Relaxed structures from a DFT study of an adatom of Al on free-standing monolayer GaSe

They can include metastable forms and reference structures, such as a clean host or a free molecule. Learned potentials proposed many of the starting structures, and made any amorphous part.

A slab (AlGa72Se72, charge -2, net moment 1 μB), relaxed in r2SCAN+rVV10:
145
Lattice="22.5035 0 0 -11.2517 19.4886 0 0 0 21" pbc="T T F"
Se 7.441 15.114 6.911
Se 16.892 5.42 7.046
Se 11.247 8.642 7.04
Se 15.014 8.65 7.034
Se 9.373 11.896 7.035
Se 13.149 11.883 7.035
Se 11.31 15.124 6.966
Se 5.599 18.396 7.01
Se 7.458 2.152 7.119
Se 11.227 2.157 7.077
Se 15 2.156 7.053
Se 18.776 2.182 7.05
Se -1.858 5.425 7.079
Se 1.856 5.398 7.109
Se 5.594 5.386 7.121
Se 9.353 5.393 7.076
Se 13.122 5.399 7.052
Se 7.484 8.639 7.059
Se -3.739 8.667 7.065
Se 0.005 8.663 7.099
Se 3.742 8.65 7.09
Se -5.616 11.913 7.062
Se -1.873 11.921 7.076
Se 1.87 11.912 7.067
Se 5.618 11.893 7.057
Se -7.511 15.167 7.095
Se -3.767 15.172 7.096
Se -0.012 15.168 7.077
Se 3.738 15.159 7.059
Se -5.702 18.412 7.147
Se -1.92 18.41 7.103
Se 1.851 18.412 7.074
Se 9.304 18.369 7.093
Se 3.697 2.143 7.153
Se -0.026 2.081 7.331
Se -9.519 18.422 7.285
Ga 9.353 3.23 8.246
Ga 13.132 3.229 8.213
Ga 16.905 3.232 8.197
Ga -3.738 6.492 8.225
Ga 7.482 6.484 8.239
Ga 11.246 6.481 8.209
Ga 15.014 6.484 8.198
Ga -5.625 9.741 8.208
Ga 5.624 9.747 8.228
Ga 9.371 9.74 8.195
Ga 13.135 9.727 8.191
Ga -1.875 9.754 8.234
Ga 1.877 9.757 8.242
Ga -3.754 13 8.235
Ga 0.004 13.003 8.233
Ga 3.754 13.001 8.214
Ga 7.501 13.034 8.176
Ga 11.265 13.004 8.17
Ga 14.999 12.991 8.218
Ga 9.347 16.118 8.151
Ga 1.879 16.247 8.226
Ga 5.659 16.251 8.173
Ga -0.018 19.48 8.242
Ga 3.779 19.466 8.212
Ga 5.572 3.217 8.292
Ga 20.578 3.27 8.294
Ga -0.005 6.492 8.27
Ga 3.719 6.489 8.267
Ga -5.656 16.236 8.276
Ga -1.885 16.241 8.25
Ga 13.082 16.205 8.297
Ga -7.6 19.472 8.348
Ga -3.806 19.473 8.279
Ga 7.464 19.484 8.341
Ga 1.854 3.256 8.354
Ga 11.015 19.38 8.602
Ga 13.137 3.231 10.643
Ga 16.907 3.239 10.625
Ga 11.249 6.485 10.64
Ga 15.014 6.486 10.627
Ga -5.622 9.738 10.639
Ga 9.372 9.745 10.623
Ga 13.143 9.716 10.62
Ga 3.784 13.026 10.643
Ga 11.283 12.969 10.603
Ga 7.56 13.116 10.613
Ga 5.724 16.295 10.617
Ga 9.579 16.334 10.559
Ga 3.837 19.481 10.645
Ga 5.575 3.217 10.726
Ga 9.361 3.232 10.676
Ga 20.591 3.297 10.717
Ga -3.74 6.505 10.661
Ga -0.001 6.516 10.708
Ga 3.743 6.536 10.701
Ga 7.488 6.492 10.669
Ga -1.872 9.765 10.664
Ga 1.891 9.779 10.673
Ga 5.653 9.793 10.656
Ga -3.745 12.999 10.667
Ga 0.02 13.013 10.665
Ga 15.013 12.969 10.65
Ga -5.642 16.232 10.708
Ga -1.865 16.242 10.681
Ga 13.129 16.177 10.739
Ga 1.914 16.258 10.656
Ga -3.802 19.469 10.711
Ga 0.004 19.48 10.673
Ga 1.881 3.341 10.779
Ga -7.655 19.451 10.773
Ga 10.543 18.582 10.918
Ga 7.8 19.423 10.855
Se -0.001 2.153 11.655
Se 11.253 2.166 11.819
Se 15.013 2.17 11.789
Se 5.618 5.42 11.841
Se 9.375 5.411 11.815
Se 13.13 5.408 11.788
Se 16.872 5.423 11.789
Se 15.009 8.643 11.792
Se -3.751 8.68 11.809
Se 0.008 8.709 11.829
Se 3.781 8.721 11.829
Se 7.509 8.667 11.809
Se 11.251 8.655 11.781
Se -5.612 11.889 11.809
Se -1.861 11.93 11.821
Se 1.904 11.947 11.82
Se 9.383 11.908 11.751
Se 13.145 11.853 11.78
Se 5.682 11.973 11.78
Se 11.279 15.024 11.841
Se -3.734 15.154 11.838
Se 0.031 15.173 11.822
Se 3.815 15.191 11.775
Se 7.628 15.274 11.761
Se -1.882 18.405 11.838
Se 1.903 18.421 11.804
Se 5.682 18.416 11.822
Se 3.718 2.161 11.922
Se 7.491 2.16 11.855
Se 18.715 2.231 11.865
Se -1.885 5.479 11.874
Se 1.89 5.516 11.917
Se -7.466 15.087 11.86
Se -9.484 18.304 11.886
Se -5.674 18.393 11.871
Se 9.455 19.072 13.056
Al 21.521 1.682 14.089

A slab (AlGa72Se72, charge +2, net moment 1 μB), relaxed in HSE06:
145
Lattice="22.6561 0 0 -11.328 19.6207 0 0 0 21" pbc="T T F"
Se 0.001 2.21 7.092
Se 3.786 2.185 7.129
Se 7.556 2.184 7.143
Se 11.328 2.182 7.144
Se 15.101 2.184 7.141
Se 18.871 2.185 7.127
Se -1.894 5.452 7.136
Se 1.895 5.452 7.138
Se 5.67 5.451 7.143
Se 9.442 5.451 7.144
Se 13.215 5.451 7.143
Se 16.987 5.451 7.141
Se -3.788 8.711 7.14
Se 0.001 8.705 7.15
Se 3.789 8.711 7.141
Se 7.555 8.719 7.145
Se 11.328 8.719 7.144
Se 15.102 8.719 7.144
Se -5.678 11.984 7.141
Se 5.679 11.984 7.141
Se 9.442 11.985 7.143
Se 13.215 11.985 7.143
Se 11.329 15.249 7.129
Se -7.553 15.254 7.139
Se 3.79 15.268 7.15
Se 7.554 15.254 7.138
Se -9.413 18.515 7.093
Se -5.659 18.535 7.139
Se -1.89 18.546 7.141
Se 1.89 18.546 7.14
Se 5.66 18.535 7.137
Se 9.415 18.515 7.092
Se -1.905 11.98 7.231
Se 1.906 11.98 7.231
Se -3.789 15.268 7.151
Se 0 15.281 7.231
Ga 0.001 0 8.138
Ga 3.779 0.007 8.267
Ga 7.55 0.015 8.301
Ga 11.328 0.014 8.303
Ga 15.107 0.015 8.298
Ga 18.878 0.007 8.264
Ga 1.896 3.268 8.266
Ga 5.675 3.276 8.294
Ga 9.444 3.277 8.301
Ga 13.213 3.277 8.299
Ga 16.982 3.276 8.291
Ga 20.761 3.268 8.264
Ga 0.001 6.515 8.294
Ga 3.788 6.53 8.3
Ga 7.56 6.54 8.301
Ga 11.328 6.54 8.3
Ga 15.097 6.54 8.299
Ga 18.869 6.53 8.298
Ga -1.901 9.753 8.302
Ga 1.902 9.753 8.302
Ga 5.677 9.803 8.304
Ga 9.445 9.804 8.301
Ga 13.212 9.804 8.301
Ga 16.98 9.803 8.303
Ga -3.832 13.097 8.303
Ga 0 13.08 8.273
Ga 3.833 13.097 8.302
Ga 7.567 13.075 8.3
Ga 11.329 13.068 8.294
Ga 15.09 13.075 8.3
Ga 9.446 16.345 8.266
Ga 13.211 16.345 8.266
Ga -5.685 16.363 8.296
Ga -1.93 16.391 8.303
Ga 1.931 16.391 8.302
Ga 5.686 16.363 8.294
Ga 0.001 0 10.573
Ga 3.821 0.04 10.728
Ga 18.836 0.04 10.726
Ga 1.945 3.288 10.727
Ga 20.712 3.288 10.726
Ga 0 6.513 10.75
Ga 9.453 16.292 10.727
Ga 13.204 16.292 10.728
Ga 7.553 0.017 10.759
Ga 11.329 0.015 10.761
Ga 15.104 0.017 10.756
Ga 5.693 3.286 10.754
Ga 9.447 3.278 10.759
Ga 13.21 3.278 10.757
Ga 16.964 3.286 10.751
Ga 3.791 6.532 10.758
Ga 7.563 6.542 10.759
Ga 11.329 6.54 10.758
Ga 15.094 6.541 10.757
Ga 18.865 6.532 10.756
Ga -1.901 9.753 10.761
Ga 1.902 9.752 10.761
Ga 5.678 9.803 10.761
Ga 9.444 9.8 10.759
Ga 13.213 9.8 10.758
Ga 16.979 9.802 10.76
Ga 11.329 13.048 10.753
Ga -3.832 13.098 10.762
Ga 0 13.08 10.796
Ga 3.833 13.098 10.761
Ga 7.567 13.072 10.758
Ga 15.09 13.071 10.759
Ga -5.687 16.364 10.752
Ga -1.931 16.391 10.762
Ga 1.932 16.391 10.761
Ga 5.688 16.364 10.75
Se 0 2.141 11.829
Se -1.906 11.979 11.837
Se 1.907 11.979 11.836
Se 0.001 15.282 11.837
Se -9.473 18.55 11.831
Se 9.474 18.55 11.83
Se 3.791 2.188 11.912
Se 7.558 2.186 11.919
Se 11.329 2.184 11.919
Se 15.1 2.185 11.917
Se 18.866 2.188 11.91
Se -1.89 5.436 11.911
Se 1.891 5.436 11.912
Se 5.672 5.452 11.919
Se 9.443 5.451 11.918
Se 13.215 5.451 11.916
Se 16.985 5.451 11.917
Se -3.787 8.708 11.924
Se 0 8.696 11.911
Se 3.788 8.708 11.925
Se 7.556 8.718 11.92
Se 11.329 8.718 11.918
Se 15.101 8.718 11.919
Se -5.68 11.986 11.925
Se 5.681 11.986 11.925
Se 9.443 11.983 11.919
Se 13.214 11.983 11.919
Se 11.328 15.244 11.912
Se -7.565 15.265 11.913
Se -3.796 15.272 11.912
Se 3.797 15.273 11.911
Se 7.565 15.265 11.912
Se -5.674 18.54 11.914
Se -1.892 18.547 11.925
Se 1.893 18.547 11.924
Se 5.675 18.54 11.911
Al -0.001 0.001 13.908

A slab (AlGa72Se72, charge +1), relaxed in HSE06:
145
Lattice="22.6561 0 0 -11.328 19.6207 0 0 0 21" pbc="T T F"
Se 0.01 2.188 7.162
Se 3.785 2.183 7.191
Se 7.554 2.183 7.194
Se 11.326 2.183 7.194
Se 15.096 2.183 7.191
Se 18.87 2.188 7.162
Se -1.888 5.474 7.161
Se 1.893 5.458 7.191
Se 5.667 5.453 7.195
Se 9.44 5.453 7.195
Se 13.213 5.453 7.195
Se 16.987 5.458 7.191
Se -3.778 8.727 7.191
Se 0.002 8.727 7.191
Se 3.778 8.723 7.194
Se 7.553 8.721 7.195
Se 11.327 8.721 7.195
Se 15.102 8.723 7.194
Se -5.664 11.992 7.193
Se -1.888 11.993 7.192
Se 1.888 11.992 7.193
Se 5.664 11.989 7.194
Se 9.44 11.988 7.195
Se 13.216 11.989 7.194
Se -7.549 15.257 7.191
Se -3.775 15.261 7.192
Se -0.001 15.261 7.192
Se 3.772 15.257 7.191
Se 7.549 15.254 7.191
Se 11.331 15.254 7.191
Se -9.42 18.521 7.161
Se -5.658 18.531 7.191
Se -1.888 18.532 7.193
Se 1.882 18.531 7.191
Se 5.644 18.521 7.161
Se 9.44 18.52 7.162
Ga 3.785 -0.001 8.334
Ga 7.557 0.003 8.347
Ga 11.323 0.003 8.347
Ga 15.095 -0.001 8.334
Ga -1.888 3.29 8.269
Ga 1.897 3.277 8.317
Ga 5.675 3.277 8.348
Ga 9.44 3.275 8.349
Ga 13.205 3.277 8.348
Ga 16.983 3.277 8.317
Ga 3.786 6.549 8.348
Ga 15.094 6.549 8.348
Ga -3.778 6.551 8.334
Ga 0.002 6.551 8.334
Ga -5.668 9.815 8.347
Ga -1.888 9.817 8.344
Ga 1.892 9.815 8.347
Ga 5.667 9.81 8.349
Ga 13.213 9.81 8.349
Ga -7.551 13.077 8.347
Ga -3.776 13.082 8.347
Ga 0 13.082 8.347
Ga 3.775 13.077 8.347
Ga 7.551 13.069 8.348
Ga 11.329 13.069 8.348
Ga -9.433 16.346 8.334
Ga -5.659 16.349 8.344
Ga 1.883 16.349 8.344
Ga 5.657 16.346 8.334
Ga 9.44 16.341 8.317
Ga -1.888 16.352 8.347
Ga -11.312 19.613 8.269
Ga 7.536 19.613 8.269
Ga 7.556 6.544 8.35
Ga 11.324 6.544 8.35
Ga 9.44 9.807 8.35
Ga -1.888 3.326 10.718
Ga -11.281 19.595 10.717
Ga 7.505 19.595 10.718
Ga 3.79 0.001 10.791
Ga 7.557 0.003 10.804
Ga 11.323 0.003 10.804
Ga 15.09 0.001 10.791
Ga 1.97 3.319 10.779
Ga 5.684 3.28 10.805
Ga 9.44 3.276 10.806
Ga 13.196 3.28 10.805
Ga 16.911 3.318 10.779
Ga 7.558 6.545 10.807
Ga 11.322 6.545 10.807
Ga -3.783 6.554 10.791
Ga 0.007 6.554 10.791
Ga 3.793 6.555 10.805
Ga 15.087 6.555 10.805
Ga -5.668 9.815 10.804
Ga -1.888 9.817 10.801
Ga 1.892 9.815 10.804
Ga 5.668 9.81 10.806
Ga 9.44 9.805 10.807
Ga 13.212 9.809 10.806
Ga -7.551 13.077 10.804
Ga -3.776 13.082 10.803
Ga 0 13.082 10.803
Ga 3.775 13.077 10.804
Ga 7.549 13.06 10.805
Ga 11.331 13.06 10.805
Ga -9.433 16.339 10.791
Ga -5.66 16.35 10.801
Ga 1.884 16.35 10.801
Ga 5.657 16.34 10.791
Ga 9.44 16.258 10.779
Ga -1.888 16.352 10.803
Se -0.013 2.174 11.88
Se 18.893 2.174 11.881
Se -1.888 5.446 11.942
Se -9.445 18.535 11.942
Se 5.669 18.535 11.942
Se 9.44 18.547 11.88
Se 3.785 2.179 11.959
Se 7.555 2.181 11.964
Se 11.325 2.181 11.964
Se 15.095 2.18 11.959
Se 1.891 5.46 11.959
Se 5.667 5.453 11.963
Se 9.44 5.452 11.965
Se 13.213 5.453 11.963
Se 16.989 5.46 11.959
Se -3.776 8.719 11.955
Se 0 8.719 11.955
Se 3.777 8.725 11.964
Se 7.552 8.721 11.965
Se 11.328 8.721 11.965
Se 15.103 8.725 11.964
Se -5.663 11.992 11.96
Se -1.888 11.991 11.959
Se 1.887 11.992 11.96
Se 5.662 11.989 11.964
Se 9.44 11.988 11.963
Se 13.218 11.989 11.964
Se -7.554 15.263 11.955
Se -3.777 15.262 11.959
Se 0.001 15.262 11.959
Se 3.778 15.263 11.955
Se 7.546 15.256 11.959
Se 11.334 15.255 11.959
Se -5.666 18.533 11.955
Se -1.888 18.531 11.96
Se 1.89 18.533 11.955
Al 20.77 1.091 13.839

A slab (AlGa72Se72, net moment 1 μB), relaxed in HSE06:
145
Lattice="22.6561 0 0 -11.328 19.6207 0 0 0 21" pbc="T T F"
Se 15.102 2.179 7.141
Se 18.886 2.248 7.066
Se 5.606 18.487 7.062
Se -0.008 2.171 7.205
Se 3.767 2.181 7.187
Se 7.543 2.18 7.177
Se 11.319 2.18 7.156
Se 1.883 5.445 7.186
Se 5.657 5.449 7.183
Se -1.886 5.462 7.17
Se 9.432 5.452 7.17
Se 13.209 5.453 7.156
Se 16.981 5.469 7.153
Se -3.78 8.728 7.167
Se -0.001 8.722 7.176
Se 3.773 8.719 7.185
Se 7.547 8.721 7.183
Se 11.321 8.723 7.177
Se 15.095 8.731 7.164
Se -5.672 11.994 7.176
Se -1.893 11.991 7.173
Se 1.884 11.986 7.176
Se 5.663 11.992 7.185
Se 9.433 11.991 7.185
Se 13.206 12 7.18
Se 3.764 15.248 7.168
Se -7.555 15.259 7.167
Se -3.785 15.261 7.176
Se -0.011 15.256 7.166
Se 7.554 15.265 7.204
Se 11.29 15.282 7.228
Se -9.482 18.547 7.225
Se -5.682 18.531 7.182
Se -1.904 18.529 7.164
Se 1.866 18.527 7.153
Se 9.375 18.565 7.153
Ga 3.762 0.004 8.333
Ga 7.547 -0.001 8.325
Ga 11.32 -0.001 8.311
Ga 18.745 0.074 8.276
Ga 1.878 3.268 8.343
Ga 5.66 3.27 8.335
Ga 9.441 3.269 8.319
Ga 13.219 3.265 8.3
Ga 17.006 3.266 8.282
Ga 20.738 3.275 8.313
Ga -0.007 6.544 8.332
Ga 3.769 6.538 8.337
Ga 7.549 6.538 8.331
Ga 11.327 6.535 8.319
Ga 15.098 6.544 8.311
Ga 18.871 6.543 8.314
Ga -1.892 9.81 8.326
Ga 1.882 9.811 8.333
Ga 5.66 9.812 8.336
Ga 9.436 9.808 8.335
Ga 13.212 9.811 8.325
Ga 16.987 9.808 8.322
Ga -3.779 13.08 8.326
Ga -0.004 13.081 8.325
Ga 3.767 13.08 8.331
Ga 7.547 13.083 8.341
Ga 11.315 13.082 8.332
Ga 15.099 13.082 8.327
Ga -9.44 16.348 8.311
Ga -5.67 16.349 8.328
Ga -1.891 16.352 8.321
Ga 1.879 16.352 8.313
Ga 5.643 16.37 8.31
Ga 3.787 19.606 8.28
Ga 9.395 16.431 8.353
Ga 11.233 19.613 8.354
Ga 17.011 3.244 10.739
Ga 3.814 19.613 10.738
Ga 7.607 19.597 10.743
Ga 3.853 0.028 10.789
Ga 7.573 0 10.782
Ga 11.337 -0.002 10.767
Ga 1.881 3.265 10.797
Ga 5.67 3.275 10.792
Ga 9.448 3.268 10.776
Ga 13.223 3.263 10.756
Ga 20.731 3.262 10.773
Ga -0.008 6.538 10.787
Ga 3.77 6.538 10.793
Ga 7.552 6.537 10.787
Ga 11.331 6.529 10.776
Ga 15.106 6.532 10.767
Ga 18.87 6.536 10.77
Ga -1.891 9.806 10.782
Ga 1.883 9.811 10.789
Ga 5.66 9.812 10.792
Ga 9.437 9.797 10.792
Ga 13.224 9.788 10.781
Ga 16.992 9.8 10.778
Ga 11.34 12.992 10.788
Ga -7.543 13.067 10.786
Ga -3.771 13.076 10.782
Ga 0 13.082 10.782
Ga 3.773 13.086 10.786
Ga 7.551 13.082 10.795
Ga -9.39 16.32 10.755
Ga -5.651 16.345 10.786
Ga -1.881 16.352 10.778
Ga 1.886 16.358 10.769
Ga 5.652 16.383 10.771
Ga 9.416 16.404 10.815
Ga 11.266 19.61 10.816
Se -0.02 2.18 11.937
Se 7.56 2.179 11.935
Se 11.336 2.179 11.92
Se 15.113 2.172 11.891
Se 18.865 2.174 11.928
Se -1.899 5.447 11.926
Se 1.881 5.446 11.946
Se 9.442 5.446 11.933
Se 13.219 5.439 11.92
Se 16.986 5.438 11.907
Se 5.664 5.451 11.945
Se -3.779 8.715 11.931
Se -0.005 8.719 11.941
Se 3.772 8.72 11.943
Se 7.548 8.715 11.944
Se 11.331 8.709 11.935
Se 15.107 8.708 11.933
Se -5.659 11.982 11.935
Se -1.887 11.988 11.935
Se 1.886 11.992 11.94
Se 5.662 11.993 11.945
Se 11.346 15.234 11.894
Se -3.769 15.257 11.935
Se 0.002 15.263 11.931
Se 3.773 15.269 11.925
Se 7.54 15.271 11.934
Se -9.412 18.522 11.899
Se -1.876 18.53 11.933
Se 1.898 18.539 11.905
Se 5.671 18.544 11.924
Se 3.781 2.185 11.958
Se 9.436 11.978 11.958
Se 13.235 11.963 11.952
Se -7.536 15.248 11.953
Se -5.634 18.524 11.951
Se 9.626 18.42 12.21
Al 11.565 17.294 13.938

A slab (AlGa72Se72, net moment 1 μB), relaxed in HSE06:
145
Lattice="22.6561 0 0 -11.328 19.6207 0 0 0 21" pbc="T T F"
Se 7.596 2.131 7.063
Se 9.429 5.443 7.14
Se 5.644 5.512 7.063
Se 0.026 2.191 7.225
Se 3.826 2.208 7.15
Se 11.338 2.17 7.152
Se 15.107 2.172 7.164
Se 18.883 2.174 7.18
Se -1.895 5.446 7.185
Se 1.881 5.436 7.203
Se 13.211 5.444 7.156
Se 16.987 5.444 7.176
Se -3.784 8.714 7.182
Se -0.01 8.71 7.185
Se 3.76 8.727 7.168
Se 7.549 8.733 7.151
Se 11.321 8.718 7.156
Se 15.098 8.716 7.17
Se -5.673 11.986 7.183
Se -1.899 11.984 7.185
Se 1.875 11.987 7.176
Se 5.654 11.993 7.166
Se 9.435 11.996 7.164
Se 13.209 11.988 7.176
Se -7.558 15.256 7.185
Se -3.789 15.257 7.185
Se -0.01 15.25 7.176
Se 3.767 15.255 7.173
Se 7.545 15.259 7.175
Se 11.325 15.265 7.18
Se -9.417 18.547 7.225
Se -5.68 18.531 7.203
Se -1.89 18.513 7.168
Se 1.885 18.52 7.166
Se 5.659 18.526 7.176
Se 9.429 18.524 7.165
Ga 7.559 0.014 8.31
Ga 5.783 3.338 8.273
Ga 9.418 3.25 8.28
Ga 13.211 3.264 8.311
Ga 16.983 3.264 8.325
Ga 20.766 3.27 8.331
Ga -0.006 6.533 8.341
Ga 3.792 6.539 8.31
Ga 7.524 6.53 8.28
Ga 11.311 6.53 8.299
Ga 15.089 6.534 8.319
Ga 18.869 6.535 8.335
Ga -1.896 9.803 8.336
Ga 1.881 9.808 8.331
Ga 5.658 9.808 8.312
Ga 9.432 9.808 8.31
Ga 13.203 9.8 8.319
Ga 16.981 9.803 8.331
Ga -3.786 13.077 8.336
Ga -0.008 13.076 8.333
Ga 3.766 13.074 8.325
Ga 7.543 13.073 8.321
Ga 11.318 13.076 8.325
Ga 15.095 13.073 8.335
Ga -5.673 16.348 8.341
Ga -1.893 16.345 8.331
Ga 1.878 16.345 8.325
Ga 5.653 16.344 8.326
Ga 9.431 16.347 8.327
Ga 13.215 16.348 8.331
Ga -0.005 19.617 8.312
Ga 3.765 19.616 8.321
Ga 7.545 19.614 8.327
Ga 11.313 19.612 8.309
Ga 3.806 0.075 8.352
Ga 1.969 3.257 8.352
Ga 5.602 3.234 10.74
Ga 9.393 3.257 10.737
Ga 7.517 6.505 10.737
Ga 3.786 0.049 10.814
Ga 7.551 0.026 10.771
Ga 11.317 0.001 10.769
Ga 1.936 3.254 10.814
Ga 13.195 3.263 10.766
Ga 16.957 3.264 10.781
Ga 20.676 3.294 10.788
Ga -0.009 6.53 10.794
Ga 3.798 6.526 10.771
Ga 11.307 6.528 10.755
Ga 15.082 6.533 10.775
Ga 18.859 6.54 10.792
Ga -1.896 9.803 10.793
Ga 1.883 9.802 10.786
Ga 5.66 9.799 10.769
Ga 9.423 9.795 10.766
Ga 13.199 9.794 10.775
Ga 16.978 9.802 10.787
Ga -3.786 13.077 10.793
Ga -0.008 13.075 10.789
Ga 3.765 13.07 10.782
Ga 7.538 13.064 10.778
Ga 11.306 13.053 10.781
Ga 15.093 13.062 10.792
Ga -5.677 16.347 10.795
Ga -1.898 16.35 10.786
Ga 1.874 16.346 10.782
Ga 5.646 16.34 10.781
Ga 9.417 16.332 10.785
Ga 13.191 16.258 10.788
Ga 3.756 19.616 10.778
Ga 7.525 19.61 10.785
Ga 11.264 19.583 10.754
Se -0.042 2.167 11.894
Se 7.536 2.187 11.924
Se 11.306 2.182 11.905
Se 15.079 2.174 11.933
Se 1.893 5.445 11.933
Se 5.663 5.433 11.924
Se 9.417 5.437 11.89
Se 13.194 5.443 11.919
Se 16.97 5.444 11.935
Se -3.79 8.716 11.945
Se -0.008 8.711 11.945
Se 3.773 8.71 11.925
Se 7.543 8.7 11.905
Se 11.311 8.704 11.919
Se 15.088 8.71 11.933
Se -5.674 11.98 11.945
Se -1.898 11.984 11.944
Se 1.879 11.983 11.94
Se 5.653 11.978 11.93
Se 9.423 11.971 11.932
Se 13.2 11.974 11.935
Se 7.534 15.246 11.935
Se -3.788 15.258 11.945
Se -0.011 15.256 11.94
Se 3.762 15.252 11.935
Se -9.472 18.5 11.894
Se -5.666 18.537 11.933
Se -1.898 18.533 11.925
Se 1.873 18.527 11.93
Se 5.643 18.522 11.934
Se 18.836 2.168 11.951
Se -1.907 5.45 11.957
Se -7.561 15.243 11.957
Se 11.296 15.228 11.951
Se 9.411 18.514 11.953
Se 3.577 2.065 12.207
Al 1.633 0.943 13.937

A slab (AlGa72Se72, charge -1), relaxed in HSE06:
145
Lattice="22.6561 0 0 -11.328 19.6207 0 0 0 21" pbc="T T F"
Se 3.882 2.133 7.016
Se 1.889 5.538 7.008
Se 7.616 2.168 7.114
Se 11.365 2.174 7.137
Se 5.681 5.463 7.123
Se 9.461 5.468 7.137
Se 0.04 2.247 7.185
Se 15.127 2.171 7.176
Se 13.228 5.465 7.174
Se 16.991 5.459 7.199
Se -3.788 8.714 7.212
Se -0.019 8.71 7.186
Se 3.784 8.732 7.166
Se 7.563 8.749 7.162
Se 15.098 8.743 7.205
Se 11.334 8.754 7.185
Se -5.683 12.009 7.218
Se -1.899 11.974 7.201
Se 1.883 11.979 7.182
Se 5.669 11.999 7.195
Se 9.446 12.032 7.222
Se 13.206 12.031 7.225
Se -3.78 15.248 7.194
Se 0 15.239 7.183
Se -7.58 15.303 7.239
Se 3.781 15.25 7.205
Se 7.556 15.283 7.226
Se -5.644 18.519 7.175
Se -1.863 18.508 7.155
Se 1.903 18.515 7.178
Se 5.662 18.518 7.185
Se 18.94 2.205 7.335
Se -1.905 5.39 7.305
Se 11.316 15.315 7.26
Se -9.47 18.61 7.292
Se 9.488 18.579 7.378
Ga 5.696 3.252 8.234
Ga 2.06 3.364 8.193
Ga 3.813 0.044 8.343
Ga 7.578 -0.002 8.295
Ga 9.475 3.275 8.277
Ga 13.233 3.271 8.308
Ga 0.034 6.511 8.321
Ga 3.751 6.517 8.269
Ga 7.559 6.55 8.284
Ga 11.331 6.559 8.313
Ga 15.107 6.553 8.344
Ga 1.882 9.791 8.325
Ga 5.662 9.808 8.328
Ga 9.439 9.835 8.339
Ga -0.003 13.061 8.341
Ga 3.768 13.065 8.345
Ga -1.885 16.34 8.329
Ga 1.884 16.337 8.336
Ga 0.012 19.618 8.305
Ga 3.787 19.613 8.339
Ga 16.988 3.282 8.36
Ga 18.869 6.537 8.384
Ga -5.668 9.823 8.362
Ga -1.891 9.792 8.357
Ga 13.212 9.842 8.355
Ga -7.563 13.122 8.378
Ga -3.776 13.077 8.356
Ga 7.54 13.101 8.368
Ga 11.326 13.133 8.39
Ga -9.457 16.433 8.407
Ga -5.657 16.363 8.355
Ga 5.661 16.355 8.371
Ga 7.516 19.614 8.398
Ga -1.757 3.221 8.527
Ga 9.422 16.367 8.452
Ga 0.023 0.159 8.574
Ga 2.028 2.988 10.606
Ga 5.743 3.262 10.692
Ga 9.475 3.276 10.73
Ga 3.698 6.409 10.73
Ga 7.549 6.547 10.738
Ga 3.897 0.03 10.814
Ga 7.604 0.001 10.752
Ga 13.193 3.272 10.764
Ga 16.869 3.291 10.805
Ga 0.025 6.435 10.781
Ga 18.853 6.534 10.832
Ga 11.319 6.558 10.768
Ga 15.089 6.559 10.802
Ga -5.672 9.828 10.819
Ga -1.883 9.765 10.813
Ga 1.877 9.756 10.781
Ga 5.632 9.755 10.782
Ga 9.431 9.828 10.794
Ga 13.206 9.844 10.811
Ga -0.004 13.046 10.798
Ga 3.753 13.04 10.8
Ga -7.568 13.137 10.834
Ga -3.771 13.067 10.812
Ga 7.511 13.059 10.825
Ga 11.322 13.14 10.847
Ga -1.885 16.335 10.786
Ga 1.869 16.327 10.791
Ga 5.632 16.332 10.835
Ga -5.648 16.358 10.81
Ga 0.006 19.617 10.761
Ga 3.755 19.602 10.799
Ga 7.475 19.562 10.831
Ga 0.623 0.908 10.865
Ga 9.355 16.321 10.908
Ga -9.481 16.497 10.858
Ga 20.774 3.164 11.037
Se 9.438 18.556 11.819
Se 3.968 2.207 11.933
Se 7.624 2.188 11.881
Se 11.327 2.179 11.913
Se 1.859 5.213 11.857
Se 5.673 5.434 11.855
Se 9.435 5.452 11.896
Se 13.193 5.454 11.924
Se 0.01 8.644 11.932
Se 3.748 8.619 11.898
Se 7.548 8.708 11.926
Se 11.318 8.73 11.941
Se 1.873 11.939 11.945
Se -0.01 15.232 11.944
Se -1.858 18.522 11.922
Se 1.863 18.513 11.933
Se 15.024 2.167 11.958
Se 18.704 2.163 11.957
Se -1.913 5.466 11.972
Se 16.946 5.459 11.981
Se -3.795 8.726 11.975
Se 15.086 8.738 11.959
Se 5.627 11.929 11.951
Se -5.676 12.013 11.967
Se -1.885 11.957 11.956
Se 9.428 12 11.963
Se 13.208 12.017 11.979
Se -3.762 15.247 11.955
Se 3.737 15.221 11.953
Se 7.471 15.199 12.026
Se -7.568 15.328 11.969
Se 11.32 15.312 12.018
Se -5.561 18.527 11.952
Se 5.585 18.499 12.008
Se -9.36 18.694 11.979
Se -0.574 1.994 12.728
Al 20.328 0.468 13.992
